Relaxed structures: F-43m BAs(111)B on Fd-3m Ge(111)

4 cells of BAs(111)B on 3 of Ge(111), with [1-10] along [1-21]; the film is strained by +2.5% and +2.5% in the plane and −0.5% along its normal. The learned potential PET-MAD placed the film on the substrate, for up to three pairs of terminations. DFT then relaxed up to 6 Å on each side of the interface, with the rest of the substrate held and the rest of the film rigid, and the same atoms of each slab alone.

The strained slab of F-43m BAs(111)B alone (32 As and 32 B atoms), relaxed in r2SCAN+rVV10:
64
Lattice="0 6.9296 0 -6.0012 -3.4648 0 0 0 33.6" pbc="T T F"
B -2.708 2.687 6.699
As -0.707 6.153 7.178
As -3.685 0.995 7.417
As -0.753 2.688 7.417
As -3.685 4.381 7.417
B -5.762 -2.603 8.047
B -2.599 -0.776 8.047
B -5.762 1.05 8.047
B -2.707 2.689 8.412
As -5.708 -2.509 10.155
As -2.707 -0.777 10.155
As -5.708 0.956 10.155
As -2.707 2.688 10.356
B -4.708 -0.777 10.851
B -1.694 0.934 10.884
B -4.733 2.688 10.884
B -1.694 4.442 10.884
As -4.708 -0.777 12.949
As -1.707 0.956 12.949
As -4.708 2.688 12.949
As -1.707 4.42 12.949
B -3.707 0.956 13.622
B -0.706 2.688 13.622
B -3.707 4.42 13.622
B -0.706 6.153 13.622
As -3.708 0.955 15.696
As -0.707 2.688 15.696
As -3.708 4.42 15.696
As -0.707 6.153 15.696
B -5.707 -2.509 16.369
B -2.707 -0.777 16.369
B -5.707 0.956 16.369
B -2.707 2.688 16.369
As -5.708 -2.509 18.443
As -2.707 -0.777 18.443
As -5.708 0.955 18.443
As -2.707 2.688 18.443
B -4.707 -0.777 19.116
B -1.707 0.956 19.116
B -4.707 2.688 19.116
B -1.707 4.42 19.116
As -4.708 -0.777 21.19
As -1.707 0.956 21.19
As -4.708 2.688 21.19
As -1.707 4.42 21.19
B -3.707 0.956 21.863
B -0.706 2.688 21.863
B -3.707 4.42 21.863
B -0.706 6.153 21.863
As -3.704 0.956 23.925
As -0.71 2.686 23.925
As -3.71 4.421 23.929
As -0.71 6.157 23.925
B -5.715 -2.51 24.614
B -2.706 -0.773 24.612
B -5.708 0.956 24.558
B -2.706 2.684 24.612
As -5.715 0.955 26.697
As -5.82 -2.509 26.77
As -2.661 -0.689 26.767
As -2.662 2.602 26.768
B -4.667 -0.855 26.892
B -4.667 2.767 26.891
B -1.803 4.421 26.89

The interface (32 As, 32 B, 42 Ge and 3 H atoms), relaxed in r2SCAN+rVV10:
109
Lattice="0 6.9296 0 -6.0012 -3.4648 0 0 0 60.48" pbc="T T F"
H -5.991 1.156 7.321
H -1.99 1.156 7.321
H -3.99 4.621 7.321
Ge -5.992 1.157 8.863
Ge -1.992 1.157 8.863
Ge -3.992 4.622 8.863
Ge -5.993 -1.153 9.642
Ge -3.993 2.312 9.642
Ge -1.992 5.776 9.642
Ge -5.994 -1.154 12.087
Ge -3.993 2.311 12.087
Ge -1.993 5.775 12.087
Ge -3.994 0.001 12.909
Ge -5.994 3.465 12.909
Ge -1.993 3.465 12.909
Ge -4.001 0 15.358
Ge 0 0 15.358
Ge -2 3.465 15.358
Ge -4.001 -2.31 16.175
Ge -2 1.155 16.175
Ge 0 4.62 16.175
Ge -4.001 -2.31 18.625
Ge -2 1.155 18.625
Ge 0 4.62 18.625
Ge -2 -1.155 19.441
Ge -4.001 2.31 19.441
Ge 0 2.31 19.441
Ge -2 -1.155 21.891
Ge -4.001 2.31 21.891
Ge 0 2.31 21.891
Ge -4.001 0 22.708
Ge 0 0 22.708
Ge -2 3.465 22.708
Ge -5.975 -3.441 25.159
Ge -3.999 -0.036 25.159
Ge -2.039 3.48 25.159
Ge -2.003 1.155 25.915
Ge -0.003 4.62 25.878
Ge -4.003 -2.31 26.132
Ge -2.005 1.154 28.339
Ge -0.004 4.619 28.29
Ge -4.005 -2.31 28.728
Ge -4.022 2.175 29.254
Ge -0.11 2.39 29.253
Ge -1.88 5.825 29.253
As -4.072 1.168 31.55
As -0.979 6.277 31.549
As -0.947 2.936 31.552
B -6 1.151 32.397
B -2.528 0.195 32.594
B -0.908 1.169 32.594
B -2.563 2.086 32.593
As -2.976 -0.525 34.497
As -0.059 1.141 34.496
As -6 1.15 34.457
As -2.961 2.835 34.496
B -5.006 -0.58 35.124
B -4.998 2.876 35.124
B -1.993 4.62 35.124
B -1.998 1.151 35.289
As -4.999 -0.581 37.246
As -1.999 1.151 37.246
As -4.999 2.883 37.246
As -1.999 4.616 37.246
B -3.999 1.151 37.919
B -0.998 2.883 37.919
B -3.999 4.616 37.919
B -0.998 6.348 37.919
As -3.999 1.151 39.993
As -0.999 2.883 39.993
As -3.999 4.616 39.993
As -0.999 6.348 39.993
B -5.999 -2.314 40.666
B -2.998 -0.581 40.666
B -5.999 1.151 40.666
B -2.998 2.884 40.666
As -6 -2.314 42.74
As -2.999 -0.581 42.74
As -6 1.151 42.74
As -2.999 2.883 42.74
B -4.999 -0.581 43.413
B -1.998 1.151 43.413
B -4.999 2.883 43.413
B -1.998 4.616 43.413
As -4.999 -0.581 45.487
As -1.999 1.151 45.487
As -4.999 2.883 45.487
As -1.999 4.616 45.487
B -3.999 1.151 46.16
B -0.998 2.883 46.16
B -3.999 4.616 46.16
B -0.998 6.348 46.16
As -1.015 2.91 48.219
As -3.971 4.616 48.218
As -1.016 6.322 48.218
As -4.001 1.152 48.279
B -6.001 -2.316 48.622
B -3.007 -0.571 48.974
B -5.987 1.15 48.977
B -3.007 2.873 48.976
As 0 1.15 50.587
As -3.006 -0.574 51.181
As -5.995 1.151 51.187
As -3.004 2.88 51.183
B -2.001 4.617 51.379
B -5.126 -0.801 51.669
B -1.753 1.15 51.666
B -5.124 3.099 51.672
As -6 -2.31 53.212

The strained slab of F-43m BAs(111)B alone (32 As and 32 B atoms), relaxed in r2SCAN+rVV10:
64
Lattice="0 6.9296 0 -6.0012 -3.4648 0 0 0 35.84" pbc="T T F"
As -4.022 1.146 6.938
As -0.986 2.9 6.945
As -0.991 6.323 6.94
B -5.99 1.163 7.927
B -2.515 0.253 8.202
B -0.975 1.145 8.209
B -2.517 2.032 8.208
As -5.998 1.151 9.994
As -2.966 -0.528 10.077
As -0.061 1.15 10.079
As -2.965 2.827 10.079
B -5.004 -0.571 10.702
B -5.004 2.871 10.702
B -1.984 4.615 10.702
B -1.998 1.149 10.88
As -4.998 -0.583 12.829
As -1.998 1.149 12.829
As -4.998 2.882 12.829
As -1.998 4.614 12.829
B -3.998 1.149 13.502
B -0.997 2.882 13.502
B -3.998 4.614 13.502
B -0.997 6.347 13.502
As -3.998 1.149 15.576
As -0.998 2.882 15.576
As -3.998 4.614 15.576
As -0.998 6.347 15.576
B -5.998 -2.315 16.25
B -2.998 -0.583 16.25
B -5.998 1.149 16.25
B -2.998 2.882 16.25
As -5.999 -2.315 18.323
As -2.998 -0.583 18.323
As -5.999 1.149 18.323
As -2.998 2.882 18.323
B -4.998 -0.583 18.997
B -1.997 1.15 18.997
B -4.998 2.882 18.997
B -1.997 4.614 18.997
As -4.998 -0.583 21.07
As -1.998 1.149 21.07
As -4.998 2.882 21.07
As -1.998 4.614 21.07
B -3.998 1.149 21.744
B -0.997 2.882 21.744
B -3.998 4.614 21.744
B -0.997 6.347 21.744
As -1.014 2.909 23.803
As -3.97 4.614 23.801
As -1.015 6.321 23.801
As -4 1.151 23.863
B -6 -2.317 24.205
B -3.006 -0.573 24.557
B -5.986 1.149 24.56
B -3.006 2.871 24.559
As -6 -2.317 26.171
As -3.005 -0.576 26.764
As -5.994 1.149 26.77
As -3.003 2.878 26.767
B -2 4.616 26.962
B -1.752 1.148 27.249
B -5.125 -0.803 27.252
B -5.123 3.097 27.255
As -5.999 -2.312 28.795
